Relaxed surfaces of CuAgPd2 (R-3m)

Miller indices refer to the conventional cell with roughly a = 2.8 Å, c = 26.7 Å. A slab's termination, or an adsorbate's site, needn't be the most stable one. Unless it was free, the lattice is the bulk crystal's, which may come from another functional.

A (0001) slab (1 Ag, 1 Cu and 2 Pd atoms), relaxed in RPBE with the first 2 atoms held:
4
Lattice="2.8306 0 0 -1.4153 2.4514 0 0 0 21.0129" pbc="T T F"
Ag 0 0 5.952
Pd 0 1.634 8.353
Cu 1.415 0.817 10.46
Pd 0 0 12.551

A (0001) slab with O added as an adsorbate (4 Ag, 4 Cu, 1 O and 8 Pd atoms), relaxed in RPBE with the first 8 atoms held:
17
Lattice="5.6612 0 0 -2.8306 4.9027 0 0 0 21.0129" pbc="T T F"
Ag 0 0 5.952
Ag 2.831 0 5.952
Ag -1.415 2.451 5.952
Ag 1.415 2.451 5.952
Pd 0 1.634 8.353
Pd 2.831 1.634 8.353
Pd -1.415 4.086 8.353
Pd 1.415 4.086 8.353
Cu 1.415 0.838 10.465
Cu 4.246 0.817 10.461
Cu 0.018 3.258 10.465
Cu 2.813 3.258 10.465
Pd 2.885 0.032 12.582
Pd 5.607 0.032 12.583
Pd 4.246 2.388 12.583
Pd 1.415 2.451 12.565
O -1.415 4.086 13.672

A (0001) slab with O added as an adsorbate (4 Ag, 4 Cu, 1 O and 8 Pd atoms), relaxed in RPBE with the first 8 atoms held:
17
Lattice="5.6612 0 0 -2.8306 4.9027 0 0 0 21.0129" pbc="T T F"
Ag 0 0 5.952
Ag 2.831 0 5.952
Ag -1.415 2.451 5.952
Ag 1.415 2.451 5.952
Pd 0 1.634 8.353
Pd 2.831 1.634 8.353
Pd -1.415 4.086 8.353
Pd 1.415 4.086 8.353
Cu 1.415 0.785 10.462
Cu 4.246 0.817 10.461
Cu -0.028 3.285 10.462
Cu 2.859 3.285 10.462
Pd 1.415 2.451 12.513
Pd -1.415 2.513 12.605
Pd -2.777 4.872 12.605
Pd -0.053 4.872 12.605
O 4.246 0.817 13.694

A (0001) slab with OH added as an adsorbate (4 Ag, 4 Cu, 1 H, 1 O and 8 Pd atoms), relaxed in RPBE with the first 8 atoms held:
18
Lattice="5.6612 0 0 -2.8306 4.9027 0 0 0 21.0129" pbc="T T F"
Ag 0 0 5.952
Ag 2.831 0 5.952
Ag -1.415 2.451 5.952
Ag 1.415 2.451 5.952
Pd 0 1.634 8.353
Pd 2.831 1.634 8.353
Pd -1.415 4.086 8.353
Pd 1.415 4.086 8.353
Cu 1.46 0.812 10.45
Cu 2.857 3.233 10.45
Cu 4.19 0.85 10.479
Cu -0.011 3.275 10.475
Pd 1.455 2.428 12.522
Pd -2.828 4.901 12.462
Pd 2.875 0.005 12.619
Pd 4.264 2.41 12.619
O -0.741 3.696 14.25
H -1.513 4.142 14.644

A (0001) slab with OH added as an adsorbate (4 Ag, 4 Cu, 1 H, 1 O and 8 Pd atoms), relaxed in RPBE with the first 8 atoms held:
18
Lattice="5.6612 0 0 -2.8306 4.9027 0 0 0 21.0129" pbc="T T F"
Pd 0 0 5.964
Pd 2.831 0 5.964
Pd -1.415 2.451 5.964
Pd 1.415 2.451 5.964
Cu 1.415 0.817 8.055
Cu 4.246 0.817 8.055
Cu 0 3.268 8.055
Cu 2.831 3.268 8.055
Pd 0.009 1.634 10.15
Pd 2.822 1.633 10.15
Pd -1.416 4.1 10.15
Pd 1.415 4.09 10.22
Ag -1.416 2.457 12.452
Ag 1.414 2.487 12.588
Ag 0.026 4.893 12.588
Ag 2.804 4.894 12.588
O 1.412 0.825 14.224
H 1.395 0.831 15.195

A (0001) slab with OH added as an adsorbate (4 Ag, 4 Cu, 1 H, 1 O and 8 Pd atoms), relaxed in RPBE with the first 8 atoms held:
18
Lattice="5.6612 0 0 -2.8306 4.9027 0 0 0 21.0129" pbc="T T F"
Ag 0 0 5.952
Ag 2.831 0 5.952
Ag -1.415 2.451 5.952
Ag 1.415 2.451 5.952
Pd 0 1.634 8.353
Pd 2.831 1.634 8.353
Pd -1.415 4.086 8.353
Pd 1.415 4.086 8.353
Cu 1.416 0.817 10.459
Cu 4.244 0.816 10.459
Cu 0 3.271 10.459
Cu 2.83 3.269 10.473
Pd 2.83 0.001 12.532
Pd 1.461 2.48 12.559
Pd 4.198 2.479 12.557
Pd 2.83 4.85 12.559
O 0.001 1.635 13.986
H 0.009 1.636 14.955

A (0001) slab with OH added as an adsorbate (4 Ag, 4 Cu, 1 H, 1 O and 8 Pd atoms), relaxed in RPBE with the first 8 atoms held:
18
Lattice="5.6612 0 0 -2.8306 4.9027 0 0 0 21.0129" pbc="T T F"
Ag 0 0 5.952
Ag 2.831 0 5.952
Ag -1.415 2.451 5.952
Ag 1.415 2.451 5.952
Pd 0 1.634 8.353
Pd 2.831 1.634 8.353
Pd -1.415 4.086 8.353
Pd 1.415 4.086 8.353
Cu 0 3.275 10.437
Cu 1.376 0.788 10.466
Cu 4.285 0.788 10.466
Cu 2.831 3.322 10.455
Pd 2.831 0.012 12.527
Pd -1.419 2.46 12.504
Pd 1.419 2.46 12.504
Pd 0 0.018 12.643
O 2.831 4.82 14.641
H 0 0.827 14.993
